Relaxed surfaces of Dy6Ni2Sn (Immm)

Miller indices refer to the conventional cell with roughly a = 9.3 Å, b = 9.7 Å, c = 10.2 Å. A slab's termination, or an adsorbate's site, needn't be the most stable one. Unless it was free, the lattice is the bulk crystal's, which may come from another functional.

A (100) slab (24 Dy, 8 Ni and 4 Sn atoms), relaxed in RPBE with the first 22 atoms held:
36
Lattice="9.844 0 0 0 10.2893 0 0 0 23.9383" pbc="T T F"
Dy 4.922 3.376 6.712
Dy 4.922 6.913 6.712
Dy 3.131 0 6.766
Dy 6.713 0 6.766
Sn 0 5.145 7.926
Sn 0 0 8.288
Ni 4.922 1.321 8.301
Ni 4.922 8.969 8.301
Ni 3.489 5.145 8.424
Ni 6.355 5.145 8.424
Dy 1.907 2.786 8.453
Dy 7.937 2.786 8.453
Dy 1.907 7.503 8.453
Dy 7.937 7.503 8.453
Dy 4.922 3.371 10.144
Dy 4.922 6.919 10.144
Dy 3.176 0 10.344
Dy 6.668 0 10.344
Dy 1.746 5.145 11.094
Dy 8.098 5.145 11.094
Dy 0 1.774 11.294
Dy 0 8.515 11.294
Dy 6.839 2.486 12.939
Dy 6.84 7.805 12.94
Ni 1.245 0.001 13.018
Ni 8.212 0.002 13.046
Dy 3.045 2.187 13.063
Ni 9.738 3.825 13.138
Sn 4.843 5.145 13.143
Ni 9.737 6.464 13.139
Dy 3.045 8.105 13.059
Sn 5.271 0.001 13.585
Dy 1.792 5.144 14.602
Dy 9.782 1.769 14.736
Dy 8.048 5.145 14.742
Dy 9.778 8.521 14.735

A (110) slab with OH added as an adsorbate (48 Dy, 1 H, 16 Ni, 1 O and 8 Sn atoms), relaxed in RPBE with the first 52 atoms held:
74
Lattice="10.2893 0 0 0 13.6075 0 0 0 28.9327" pbc="T T F"
Sn 5.145 9.732 6.46
Sn 0 10.825 6.804
Dy 0 0.306 7.45
Dy 5.145 6.792 7.362
Dy 3.096 11.832 7.613
Dy 7.194 11.832 7.613
Dy 2.007 4.991 7.979
Dy 8.282 4.991 7.979
Dy 1.816 8.513 8.341
Dy 8.474 8.513 8.341
Dy 3.338 1.675 8.555
Dy 6.951 1.675 8.555
Ni 5.145 13.203 9.019
Ni 0 6.367 9.12
Dy 5.145 9.62 9.601
Ni 3.764 6.971 9.677
Ni 6.526 6.971 9.677
Ni 1.323 0.469 9.893
Ni 8.966 0.469 9.893
Dy 0 2.909 9.87
Dy 0 11.342 9.903
Dy 5.145 4.463 10.006
Ni 5.145 1.496 10.847
Ni 0 8.287 10.781
Dy 3.354 12.68 11.052
Dy 6.936 12.68 11.052
Dy 1.794 5.883 11.211
Dy 8.495 5.883 11.211
Dy 2.363 9.217 11.752
Dy 7.927 9.217 11.752
Dy 2.768 2.434 11.893
Dy 7.521 2.434 11.893
Dy 5.145 7.04 12.392
Dy 0 0.269 12.459
Sn 5.145 10.642 13.12
Sn 0 10.662 13.139
Sn 0 3.918 13.313
Sn 5.145 3.899 13.294
Dy 5.145 0.684 13.974
Dy 0 7.521 14.041
Dy 2.376 12.127 14.54
Dy 7.913 12.127 14.54
Dy 2.782 5.343 14.68
Dy 7.507 5.343 14.68
Dy 3.351 8.678 15.221
Dy 6.939 8.678 15.221
Dy 1.791 1.881 15.381
Dy 8.498 1.881 15.381
Ni 0 13.064 15.586
Ni 5.145 6.274 15.651
Dy 0 10.097 16.427
Dy 5.145 3.218 16.53
Ni 3.811 0.472 16.53
Dy 5.182 11.671 16.541
Ni 6.471 0.502 16.554
Ni 1.312 7.44 16.554
Ni 8.905 7.562 16.73
Dy 10.273 4.932 16.799
Ni 5.218 8.191 17.292
Ni 10.284 1.366 17.421
Dy 1.802 12.873 17.878
Dy 8.49 12.887 17.874
Dy 6.98 6.028 18.109
Dy 3.309 6.151 18.154
Dy 7.233 9.564 18.442
Dy 3.333 9.598 18.567
Dy 8.186 2.7 18.797
Dy 2.013 2.781 18.817
Dy 5.105 0.644 18.978
Dy 0.206 7.77 19.067
Sn 5.088 3.759 19.625
O 2.442 7.903 19.827
Sn 10.134 4.854 19.94
H 2.662 7.664 20.745

A (100) slab with OH added as an adsorbate (24 Dy, 1 H, 8 Ni, 1 O and 4 Sn atoms), relaxed in RPBE with the first 22 atoms held:
38
Lattice="9.844 0 0 0 10.2893 0 0 0 23.9383" pbc="T T F"
Dy 4.922 3.376 6.712
Dy 4.922 6.913 6.712
Dy 3.131 0 6.766
Dy 6.713 0 6.766
Sn 0 5.145 7.926
Sn 0 0 8.288
Ni 4.922 1.321 8.301
Ni 4.922 8.969 8.301
Ni 3.489 5.145 8.424
Ni 6.355 5.145 8.424
Dy 1.907 2.786 8.453
Dy 7.937 2.786 8.453
Dy 1.907 7.503 8.453
Dy 7.937 7.503 8.453
Dy 4.922 3.371 10.144
Dy 4.922 6.919 10.144
Dy 3.176 0 10.344
Dy 6.668 0 10.344
Dy 1.746 5.145 11.094
Dy 8.098 5.145 11.094
Dy 0 1.774 11.294
Dy 0 8.515 11.294
Dy 6.838 2.489 12.911
Dy 6.86 7.809 12.937
Ni 1.19 0.011 13.02
Ni 8.202 0.017 13.011
Dy 3.032 2.172 13.071
Ni 9.656 3.828 13.137
Sn 4.813 5.141 13.119
Ni 9.574 6.471 13.129
Dy 3.09 8.117 13.144
Sn 5.289 0.013 13.616
Dy 1.732 5.22 14.611
Dy 9.753 1.772 14.745
Dy 7.965 5.136 14.755
Dy 0.094 8.47 14.775
O 2.175 7.463 15.304
H 2.771 7.743 16.022

A (100) slab with OH added as an adsorbate (24 Dy, 1 H, 8 Ni, 1 O and 4 Sn atoms), relaxed in RPBE with the first 22 atoms held:
38
Lattice="9.844 0 0 0 10.2893 0 0 0 23.9383" pbc="T T F"
Dy 4.922 3.376 6.712
Dy 4.922 6.913 6.712
Dy 3.131 0 6.766
Dy 6.713 0 6.766
Sn 0 5.145 7.926
Sn 0 0 8.288
Ni 4.922 1.321 8.301
Ni 4.922 8.969 8.301
Ni 3.489 5.145 8.424
Ni 6.355 5.145 8.424
Dy 1.907 2.786 8.453
Dy 7.937 2.786 8.453
Dy 1.907 7.503 8.453
Dy 7.937 7.503 8.453
Dy 4.922 3.371 10.144
Dy 4.922 6.919 10.144
Dy 3.176 0 10.344
Dy 6.668 0 10.344
Dy 1.746 5.145 11.094
Dy 8.098 5.145 11.094
Dy 0 1.774 11.294
Dy 0 8.515 11.294
Dy 2.982 2.377 13.012
Dy 6.862 2.377 13.012
Dy 2.986 7.916 13.008
Dy 6.858 7.916 13.008
Ni 1.43 10.287 13.004
Ni 8.415 10.287 13.004
Ni 0 3.832 13.121
Ni 0 6.449 13.107
Sn 4.922 5.145 13.168
Sn 4.922 0.003 13.389
Dy 0 1.752 14.698
Dy 0 8.519 14.697
Dy 1.704 5.154 14.834
Dy 8.14 5.154 14.834
O 0 5.246 16.371
H 0 5.119 17.333

A (110) slab (48 Dy, 16 Ni and 8 Sn atoms), relaxed in r2SCAN+rVV10:
72
Lattice="10.0345 0 0 0 13.3294 0 0 0 28.6551" pbc="T T F"
Sn 5.017 9.462 7.757
Sn 0 10.626 8.033
Dy 5.017 6.564 8.589
Dy 0 0.328 8.678
Dy 3.056 11.599 8.826
Dy 6.978 11.599 8.826
Dy 1.909 4.876 9.21
Dy 8.126 4.876 9.21
Dy 1.77 8.345 9.497
Dy 8.264 8.345 9.497
Dy 3.287 1.694 9.746
Dy 6.748 1.694 9.746
Ni 5.017 12.993 10.228
Ni 0 6.273 10.341
Dy 5.017 9.389 10.822
Ni 3.646 6.825 10.853
Ni 6.389 6.825 10.853
Ni 1.326 0.474 11.051
Ni 8.709 0.474 11.051
Dy 0 2.826 11.067
Dy 0 11.133 11.069
Dy 5.017 4.391 11.206
Ni 0 8.128 11.956
Ni 5.017 1.493 12.056
Dy 3.273 12.421 12.2
Dy 6.762 12.421 12.2
Dy 1.757 5.75 12.378
Dy 8.277 5.75 12.378
Dy 2.282 9.008 12.857
Dy 7.753 9.008 12.857
Dy 2.71 2.372 13.035
Dy 7.324 2.372 13.035
Dy 5.017 6.896 13.532
Dy 0 0.262 13.562
Sn 0 10.448 14.239
Sn 5.017 10.419 14.216
Sn 0 3.837 14.439
Sn 5.017 3.808 14.416
Dy 5.017 0.665 15.093
Dy 0 7.36 15.123
Dy 2.307 11.884 15.62
Dy 7.728 11.884 15.62
Dy 2.736 5.248 15.799
Dy 7.299 5.248 15.799
Dy 3.26 8.506 16.277
Dy 6.775 8.506 16.277
Dy 1.744 1.835 16.455
Dy 8.29 1.835 16.455
Ni 0 12.763 16.599
Ni 5.017 6.128 16.699
Dy 0 9.864 17.449
Ni 3.691 0.453 17.604
Ni 6.343 0.453 17.604
Dy 5.017 3.123 17.587
Dy 5.017 11.43 17.588
Dy 0 4.867 17.834
Ni 1.371 7.431 17.802
Ni 8.663 7.431 17.802
Ni 5.017 7.983 18.315
Ni 0 1.263 18.428
Dy 1.731 12.562 18.909
Dy 8.304 12.562 18.909
Dy 3.247 5.911 19.158
Dy 6.788 5.911 19.158
Dy 3.109 9.38 19.445
Dy 6.926 9.38 19.445
Dy 1.961 2.657 19.829
Dy 8.074 2.657 19.829
Dy 5.017 0.599 19.978
Dy 0 7.692 20.066
Sn 5.017 3.63 20.622
Sn 0 4.794 20.898

A (132) slab (48 Dy, 16 Ni and 8 Sn atoms), relaxed in r2SCAN+rVV10:
72
Lattice="8.3421 0 0 4.1206 20.557 0 0 0 24.9068" pbc="T T F"
Dy 7.425 15.683 7.876
Dy 7.389 4.549 8.116
Dy 4.343 17.884 8.083
Dy 8.446 1.062 8.167
Sn 6.717 19.953 8.222
Dy 4.049 6.676 8.344
Dy 10.346 11.478 8.284
Ni 4.801 4.044 8.379
Dy 7.655 8.067 8.596
Dy 5.463 12.963 8.749
Ni 1.283 6.241 8.819
Sn 4.866 9.815 8.835
Ni 8.423 13.208 8.912
Dy 5.094 1.415 9.108
Dy 10.652 15.063 9.115
Dy 9.301 18.433 9.108
Dy 2.274 3.721 9.308
Ni 5.296 15.554 9.387
Dy 2.148 8.695 10.292
Dy 7.622 10.892 10.538
Ni 3.53 17.15 10.467
Ni 3.067 5.967 10.805
Dy 6.369 17.62 10.796
Dy 5.256 4.44 10.924
Sn 8.107 2.475 11.014
Dy 7.629 14.441 10.957
Dy 11.731 19.773 11.025
Sn 10.154 12.663 11.094
Dy 2.579 0.502 11.186
Dy 8.569 5.847 11.158
Dy 5.56 7.898 11.445
Ni 8.919 19.576 11.422
Ni 8.288 8.451 11.682
Dy 4.37 11.2 11.709
Dy 4.336 14.712 11.898
Dy 9.76 16.986 12.156
Dy 5.504 1.338 12.751
Dy 2.586 3.612 13.009
Dy 2.551 7.123 13.197
Ni 6.975 9.873 13.224
Dy 9.703 10.426 13.462
Ni 10.465 19.305 13.484
Dy 6.694 12.476 13.749
Dy 4.342 17.821 13.721
Sn 5.109 5.66 13.813
Dy 7.634 3.883 13.95
Sn 7.157 15.848 13.893
Dy 7.653 19.108 13.881
Dy 10.007 13.884 13.983
Dy 0.552 0.704 14.111
Ni 3.854 12.356 14.102
Ni 3.391 1.174 14.44
Dy 7.642 7.431 14.369
Dy 4.773 9.628 14.615
Ni 1.625 2.769 15.52
Dy 4.647 14.603 15.599
Dy 4.612 3.261 15.791
Dy 10.169 16.908 15.799
Dy 10.083 20.447 15.799
Ni 6.84 5.116 15.995
Sn 2.055 8.509 16.072
Ni 5.639 12.083 16.087
Dy 1.459 5.361 16.158
Dy 7.608 10.257 16.311
Ni 10.462 14.28 16.527
Dy 4.917 6.845 16.623
Dy 2.872 11.648 16.563
Dy 6.817 17.262 16.74
Sn 4.324 18.928 16.685
Dy 2.578 0.439 16.824
Dy 7.874 13.775 16.791
Dy 7.838 2.64 17.031

A (111) slab (48 Dy, 16 Ni and 8 Sn atoms), relaxed in r2SCAN+rVV10:
72
Lattice="13.3294 0 0 6.3559 12.0422 0 0 0 25.2774" pbc="T T F"
Dy 5.408 5.03 7.893
Ni 12.108 8.941 8.032
Sn 9.921 2.325 8.118
Dy 13.106 2.684 8.072
Ni 6.884 7.152 8.202
Dy 11.21 11.442 8.158
Dy 9.328 8.522 8.314
Dy 14.513 10.318 8.326
Dy 17.84 11.7 8.39
Sn 3.568 2.406 8.589
Dy 12.107 6.301 8.551
Dy 15.381 5.353 8.658
Dy 17.494 8.22 8.69
Dy 8.71 5.098 8.758
Dy 6.952 1.992 9.171
Ni 6.815 9.271 9.305
Dy 7.909 11.869 9.255
Ni 14.382 7.671 9.498
Ni 12.685 1.09 10.269
Ni 13.219 11.562 10.285
Dy 12.137 9.136 10.576
Dy 11.432 3.482 10.798
Dy 6.607 6.929 10.795
Dy 9.434 0.613 11.05
Dy 1.499 2.777 11.119
Dy 4.961 3.856 11.215
Sn 16.683 6.442 11.19
Sn 10.181 6.506 11.305
Dy 18.795 10.375 11.298
Dy 4.401 0.443 11.357
Dy 15.451 9.219 11.361
Dy 8.768 9.566 11.618
Ni 6.934 1.56 11.876
Dy 13.624 6.077 11.872
Ni 7.654 12.031 11.97
Dy 8.22 3.887 12.146
Dy 12.392 1.294 13.131
Ni 5.984 5.192 13.307
Ni 13.678 3.621 13.401
Dy 13.343 11.146 13.405
Dy 4.87 7.657 13.659
Dy 2.882 4.738 13.92
Dy 11.516 8.004 13.917
Dy 8.173 6.848 13.979
Sn 16.787 10.717 13.972
Dy 2.322 1.325 14.062
Sn 10.284 10.781 14.088
Dy 5.783 2.404 14.158
Dy 11.178 4.568 14.227
Dy 9.18 1.699 14.48
Dy 7.031 10.294 14.483
Dy 14.831 8.087 14.702
Ni 7.927 4.091 15.008
Ni 13.749 5.661 14.993
Ni 12.585 9.552 15.779
Dy 5.729 5.355 16.022
Ni 6.824 7.952 15.972
Dy 13.66 3.189 16.106
Dy 11.902 0.083 16.52
Dy 9.474 9.003 16.587
Dy 11.587 11.87 16.62
Sn 3.714 2.775 16.688
Dy 14.861 10.922 16.727
Dy 9.128 5.523 16.887
Dy 12.455 6.905 16.952
Dy 17.64 8.702 16.964
Dy 15.757 5.782 17.119
Ni 6.754 10.071 17.075
Dy 7.505 2.497 17.206
Sn 10.691 2.856 17.16
Ni 14.86 8.282 17.245
Dy 1.874 0.151 17.385

A (101) slab (48 Dy, 16 Ni and 8 Sn atoms), relaxed in r2SCAN+rVV10:
72
Lattice="8.3421 0 0 2.8005 15.7371 0 0 0 28.906" pbc="T T F"
Sn 8.371 5.956 8.016
Dy 7.818 12.183 8.582
Ni 4.664 2.556 8.719
Ni 10.136 10.613 8.746
Dy 7.549 2.871 9.183
Dy 2.375 4.229 9.222
Dy 2.522 7.759 9.249
Dy 2.309 0.804 9.332
Dy 5.551 5.494 9.297
Dy 7.68 8.78 9.296
Dy 4.586 10.619 9.33
Dy 8.344 15.66 9.265
Dy 2.6 13.371 9.401
Ni 6.958 10.989 10.848
Ni 8.669 13.289 10.868
Sn 8.121 0.294 10.976
Ni 1.303 2.575 11.022
Ni 3.505 5.846 11.032
Sn 5.205 8.024 10.958
Dy 5.832 13.569 10.992
Dy 8.524 5.817 11.123
Dy 4.549 2.72 11.161
Dy 9.831 10.685 11.21
Dy 8.31 15.38 12.633
Dy 7.648 2.832 12.69
Dy 2.673 7.664 12.733
Dy 4.883 10.665 12.685
Dy 2.138 0.658 13.026
Dy 5.597 5.703 13.06
Dy 7.585 8.551 13.1
Dy 2.874 13.55 13.073
Dy 2.298 4.293 13.155
Dy 7.766 12.208 13.477
Ni 5.62 13.702 13.624
Ni 8.418 5.833 13.661
Sn 4.849 2.426 14.423
Sn 2.072 10.393 14.483
Ni 6.845 6.986 15.244
Ni 4.101 14.855 15.282
Dy 7.498 0.612 15.429
Dy 7.678 4.269 15.806
Dy 1.324 7.116 15.846
Dy 4.623 8.527 15.751
Dy 6.848 15.007 15.833
Dy 4.783 12.162 15.88
Dy 2.039 2.154 16.221
Dy 4.249 5.156 16.173
Dy 7.616 9.987 16.216
Dy 9.754 13.177 16.273
Dy 5.433 2.135 17.696
Dy 2.372 10.1 17.745
Dy 6.739 7.002 17.783
Sn 1.716 4.796 17.948
Ni 3.416 6.974 17.874
Ni 5.618 10.245 17.884
Sn 7.143 12.525 17.93
Dy 3.89 14.988 17.914
Ni 9.395 15.267 18.038
Ni 8.305 1.831 18.058
Dy 7.122 15.186 19.505
Dy 2.335 2.201 19.576
Dy 7.583 4.04 19.61
Dy 1.37 7.325 19.609
Dy 4.612 12.015 19.574
Dy 9.72 12.897 19.641
Dy 4.399 5.061 19.657
Dy 4.546 8.591 19.684
Dy 7.714 9.949 19.723
Ni 5.127 2.207 20.16
Ni 2.257 10.263 20.187
Dy 7.445 0.637 20.324
Sn 6.892 6.864 20.89

A (110) slab (24 Dy, 8 Ni and 4 Sn atoms), relaxed in r2SCAN+rVV10 with the first 13 atoms held:
36
Lattice="8.3421 0 0 -2.307 8.0168 0 0 0 27.9036" pbc="T T F"
Ni 1.959 4.805 11.968
Dy 2.69 2.063 12.273
Dy 4.796 4.861 12.273
Dy -0.258 3.586 12.96
Dy 2.517 7.273 12.96
Dy 8.128 0.161 13.576
Sn 5.31 2.283 14.328
Sn -0.015 6.291 14.328
Dy 2.491 4.405 15.079
Dy 2.535 0.979 15.695
Dy 5.795 5.309 15.695
Dy -0.412 2.503 16.382
Dy 3.516 7.721 16.382
Sn 6.076 1.706 7.756
Sn -0.011 6.288 8.066
Dy 8.3 0.032 8.782
Dy 3.283 1.367 8.875
Dy 5.629 4.483 8.875
Dy 0.619 3.596 9.598
Dy 2.751 6.427 9.598
Ni 3.366 3.746 10.262
Dy 6.075 1.706 10.929
Ni 0.466 1.306 11.121
Ni 4.909 7.208 11.121
Dy -0.477 6.639 11.156
Ni -1.894 7.705 16.708
Dy 0.487 5.914 17.54
Dy 4.488 2.901 17.722
Ni 1.676 3.36 17.816
Ni 3.269 5.477 17.816
Ni 7.18 0.875 18.428
Dy 1.586 0.984 18.963
Dy 5.528 6.22 18.963
Dy 4.972 0.039 19.563
Dy 7.373 3.228 19.563
Dy 2.506 4.394 20.06

A (121) slab (36 Dy, 12 Ni and 6 Sn atoms), relaxed in r2SCAN+rVV10 with the first 23 atoms held:
54
Lattice="8.3421 0 0 -0.9572 13.5829 0 0 0 27.6675" pbc="T T F"
Dy 2.587 5.171 11.599
Dy 5.49 2.875 11.803
Sn 5.093 7.184 11.869
Dy 4.695 11.493 11.936
Dy 7.599 9.197 12.139
Dy 7.625 5.658 12.58
Ni 6.383 0.45 13.014
Dy 0.498 2.459 13.215
Dy 3.546 0.35 13.307
Ni 3.305 3.017 13.345
Dy -0.699 12.484 13.281
Sn 2.075 10.678 13.834
Ni 1.802 4.756 14.323
Dy 1.562 7.423 14.36
Dy 4.849 8.872 14.387
Dy 4.609 5.314 14.452
Ni 7.067 7.323 14.654
Dy 5.825 2.115 15.088
Dy 4.894 12.159 15.529
Dy -0.545 9.863 15.732
Sn 0.015 0.589 15.798
Dy 7.96 4.898 15.865
Dy 2.521 2.602 16.068
Dy -0.705 11.478 7.909
Dy 2.35 9.403 8.075
Dy 4.139 12.314 8.807
Dy 5.6 8.994 9.341
Dy 5.341 5.339 9.398
Dy 0.427 6.842 9.393
Ni 3.369 7.139 9.544
Ni 0.195 9.546 9.529
Sn -0.112 3.749 10.15
Dy 2.632 1.83 10.26
Ni 6.752 11.427 10.266
Dy 7.566 0.583 10.39
Dy 1.293 11.879 10.597
Ni 4.767 0.271 10.89
Dy 2.545 8.764 11.274
Dy 1.645 12.61 16.392
Ni 0.193 7.424 16.683
Dy 2.925 9.476 17.087
Dy 5.751 7.19 17.33
Ni 5.695 9.956 17.273
Sn 5.187 4.004 17.507
Dy 2.356 5.978 17.613
Ni 1.727 0.619 18.111
Ni 4.059 11.857 18.134
Dy 4.641 0.927 18.347
Dy 8.097 2.447 18.265
Dy 7.019 12.378 18.277
Dy 0.074 8.756 18.865
Dy 1.914 11.636 19.577
Sn 2.882 8.148 19.91
Dy 5.152 10.097 19.854

A (112) slab (36 Dy, 12 Ni and 6 Sn atoms), relaxed in r2SCAN+rVV10 with the first 23 atoms held:
54
Lattice="8.3421 0 0 0.4935 13.3203 0 0 0 27.0391" pbc="T T F"
Ni 0.041 0.308 11.342
Dy 2.561 2.27 11.355
Dy 1.562 5.703 11.708
Dy 2.565 8.939 11.677
Ni 7.067 6.009 11.756
Dy 7.599 2.911 12.243
Dy 8.158 11.08 12.436
Ni 0.348 7.982 12.923
Dy 4.849 5.052 13.002
Dy 5.853 8.288 12.971
Ni 6.88 0.363 13.337
Dy 4.854 11.721 13.323
Dy 1.345 0.218 13.89
Dy 4.695 1.662 14.18
Sn 2.075 3.721 14.343
Sn 2.322 10.381 14.343
Dy 7.797 5.781 14.505
Dy 2.806 7.224 14.795
Ni 5.612 7.079 15.348
Dy 8.132 9.042 15.362
Dy 7.643 2.391 15.684
Dy 7.133 12.475 15.715
Ni 4.296 12.781 15.762
Dy 5.795 2.172 7.773
Dy 4.278 12.603 7.822
Ni 1.874 11.951 8.012
Dy 2.448 9.366 8.305
Dy 2.719 4.339 8.483
Dy 0.732 1.294 8.752
Ni 3.59 1.643 9.031
Dy 7.906 11.613 9.01
Dy 7.753 4.839 9.322
Ni 1.937 7.006 9.467
Dy 4.62 6.825 10.001
Dy 7.94 8.221 10.235
Sn 5.1 3.628 10.32
Sn 5.253 10.296 10.293
Dy 2.617 12.263 10.642
Dy 5.591 0.481 10.779
Dy 4.831 9.682 16.221
Dy 4.928 4.585 16.351
Dy 2.596 1.718 16.807
Ni 5.456 1.276 17.038
Dy 2.033 11.844 17.094
Ni 3.906 6.922 17.231
Dy 1.746 5.096 17.428
Dy 6.707 7.176 17.907
Dy 2.098 8.515 18.138
Sn 7.683 10.37 18.16
Sn 7.402 4.113 18.439
Dy 5.169 12.4 18.434
Dy 7.887 0.96 18.664
Ni 2.408 0.443 18.957
Dy 4.715 2.65 19.125

A (100) slab (36 Dy, 12 Ni and 6 Sn atoms), relaxed in r2SCAN+rVV10:
54
Lattice="9.6412 0 0 0 10.0345 0 0 0 28.3292" pbc="T T F"
Dy 4.821 3.311 7.93
Dy 4.821 6.724 7.93
Dy 3.035 0 7.996
Dy 6.606 0 7.996
Sn 0 5.017 9.093
Sn 0 0 9.531
Ni 4.821 1.299 9.477
Ni 4.821 8.736 9.477
Dy 1.878 2.744 9.644
Dy 7.763 2.744 9.644
Ni 3.447 5.017 9.622
Ni 6.195 5.017 9.622
Dy 1.878 7.291 9.644
Dy 7.763 7.291 9.644
Dy 4.821 3.292 11.337
Dy 4.821 6.742 11.337
Dy 3.073 0 11.471
Dy 6.568 0 11.471
Dy 1.689 5.017 12.237
Dy 7.952 5.017 12.237
Dy 0 1.737 12.455
Dy 0 8.298 12.455
Ni 1.537 0 14.165
Sn 4.821 0 14.165
Ni 8.104 0 14.165
Dy 2.862 2.343 14.165
Dy 6.779 2.343 14.165
Ni 0 3.775 14.165
Sn 4.821 5.017 14.165
Ni 0 6.259 14.165
Dy 2.862 7.692 14.165
Dy 6.779 7.692 14.165
Dy 0 1.737 15.874
Dy 0 8.298 15.874
Dy 1.689 5.017 16.093
Dy 7.952 5.017 16.093
Dy 3.073 0 16.858
Dy 6.568 0 16.858
Dy 4.821 3.292 16.992
Dy 4.821 6.742 16.992
Dy 1.878 2.744 18.686
Dy 7.763 2.744 18.686
Ni 3.447 5.017 18.707
Ni 6.195 5.017 18.707
Dy 1.878 7.291 18.686
Dy 7.763 7.291 18.686
Sn 0 0 18.799
Ni 4.821 1.299 18.852
Ni 4.821 8.736 18.852
Sn 0 5.017 19.236
Dy 3.035 0 20.333
Dy 6.606 0 20.333
Dy 4.821 3.311 20.399
Dy 4.821 6.724 20.399

A (411) slab (60 Dy, 20 Ni and 10 Sn atoms), relaxed in r2SCAN+rVV10 with the first 37 atoms held:
90
Lattice="13.9156 0 0 6.4018 14.6463 0 0 0 28.1866" pbc="T T F"
Sn 6.402 10.308 11.909
Dy 0.985 1.664 12.039
Dy 16.991 10.735 12.05
Dy 15.765 5.215 12.217
Ni 14.333 11.269 12.227
Ni 10.642 12.786 12.729
Dy 12.375 3.967 12.802
Dy 19.736 13.446 12.947
Dy 8.807 4.959 12.992
Dy 4.274 7.611 13.01
Sn 16.7 13.608 13.001
Dy 13.663 13.77 13.055
Dy 14.622 8.602 13.2
Ni 8.841 14.43 13.273
Ni 12.665 1.301 13.775
Dy 11.232 7.355 13.786
Dy 10.006 1.835 13.952
Dy 12.097 10.906 13.963
Sn 6.68 2.262 14.093
Dy 3.354 2.688 14.234
Dy 7.665 8.264 14.224
Ni 14.611 3.223 14.411
Dy 8.529 11.815 14.401
Ni 10.921 4.74 14.914
Dy 5.139 10.568 14.986
Dy 6.098 5.4 15.132
Sn 3.062 5.562 15.186
Dy 13.942 5.724 15.239
Dy 15.487 11.559 15.177
Dy 10.954 14.212 15.194
Dy 0.985 0.556 15.385
Ni 9.119 6.384 15.458
Ni 5.429 7.901 15.96
Dy 17.912 13.955 15.97
Dy 12.375 2.86 16.148
Dy 16.686 8.435 16.137
Sn 13.36 8.862 16.278
Dy 8.135 3.364 7.878
Dy 5.361 5.403 8.502
Dy 6.294 0.59 8.639
Sn 9.799 14.424 8.936
Dy 15.782 6.18 8.96
Ni 9.445 1.391 9.091
Dy 3.181 2.869 9.383
Ni 6.097 3.085 9.499
Dy 4.151 8.858 9.626
Dy 10.757 3.933 9.82
Dy 14.531 9.968 9.796
Sn 13.883 3.887 9.874
Ni 7.933 4.784 10.102
Dy 15.409 13.375 10.085
Ni 4.106 6.372 10.485
Sn 9.879 6.713 10.496
Dy 11.97 12.236 10.532
Dy 12.922 7.044 10.762
Dy 11.654 0.925 10.861
Ni 15.935 7.993 10.93
Dy 6.957 7.216 10.958
Dy 8.328 12.869 11.003
Dy 8.105 2.063 11.09
Dy 9.854 9.638 11.642
Dy 4.56 0.735 11.691
Dy 5.349 4.285 11.747
Ni 12.552 9.576 11.692
Dy 7.983 0.265 16.427
Dy 8.774 3.793 16.414
Ni 7.264 9.705 16.447
Dy 10.011 9.518 16.519
Dy 5.329 2.507 17.088
Dy 11.213 6.097 17.222
Ni 17.75 11.266 17.25
Dy 12.829 11.975 17.243
Dy 1.73 3.564 17.316
Dy 6.857 12.211 17.413
Dy 7.699 7.11 17.538
Sn 9.91 12.444 17.675
Ni 15.682 12.869 17.711
Dy 4.34 5.876 18.094
Ni 11.949 14.478 18.144
Sn 13.484 0.69 18.32
Dy 5.237 9.306 18.343
Dy 2.759 0.596 18.403
Dy 10.229 1.714 18.645
Dy 15.644 10.372 18.553
Ni 7.496 1.735 18.666
Ni 4.015 3.265 19.082
Dy 17.913 13.068 19.228
Dy 7.129 4.201 19.341
Dy 14.395 13.911 19.65
Dy 5.433 1.441 20.316

A (211) slab (36 Dy, 12 Ni and 6 Sn atoms), relaxed in r2SCAN+rVV10 with the first 23 atoms held:
54
Lattice="8.3421 0 0 0.4638 13.9079 0 0 0 27.2935" pbc="T T F"
Dy 1.895 0.922 11.508
Dy 5.306 13.164 11.634
Sn 5.063 10.135 11.728
Dy 4.82 7.105 11.822
Dy 7.768 5.439 11.948
Ni 4.08 2.304 12.206
Dy 6.886 1.899 12.609
Dy 8.594 12.373 12.847
Ni 3.089 12.569 13.088
Dy 7.569 8.838 13.291
Dy 2.531 9.927 13.399
Sn 2.045 6.615 13.647
Dy 1.56 3.303 13.895
Dy 4.864 4.393 14.003
Ni 1.002 0.662 14.206
Dy 3.839 0.857 14.446
Dy 5.547 11.332 14.684
Ni 8.353 10.926 15.088
Dy 4.665 7.792 15.345
Dy 7.613 6.126 15.471
Sn 7.37 3.096 15.566
Dy 7.127 0.066 15.66
Dy 2.196 12.308 15.786
Dy 7.831 7.874 7.765
Dy 2.361 5.941 8.068
Ni 1.592 9.374 8.619
Dy 4.431 8.769 8.91
Dy 5.76 5.506 8.993
Ni 8.515 5.841 9.366
Dy 8.333 3.13 9.544
Dy 4.875 1.93 9.636
Dy 7.574 10.595 9.911
Sn 7.993 13.832 9.98
Ni 6.83 7.914 10.247
Dy 2.523 11.517 10.208
Dy 1.443 7.947 10.65
Dy 2.86 4.469 11.021
Ni 5.696 4.014 11.108
Ni 6.787 9.151 16.133
Dy 1.255 8.764 16.331
Dy 2.738 5.243 16.645
Ni 5.724 5.21 17.013
Dy 1.613 1.704 17.071
Sn 4.857 13.313 17.312
Dy 4.919 2.586 17.405
Dy 7.414 11.435 17.648
Ni 4.267 7.206 17.906
Dy 4.075 9.995 17.927
Dy 8.135 4.418 18.367
Dy 6.954 7.785 18.364
Ni 2.637 3.866 18.697
Sn 1.22 10.046 19.198
Dy 2.077 7.183 19.344
Dy 4.877 5.263 19.549
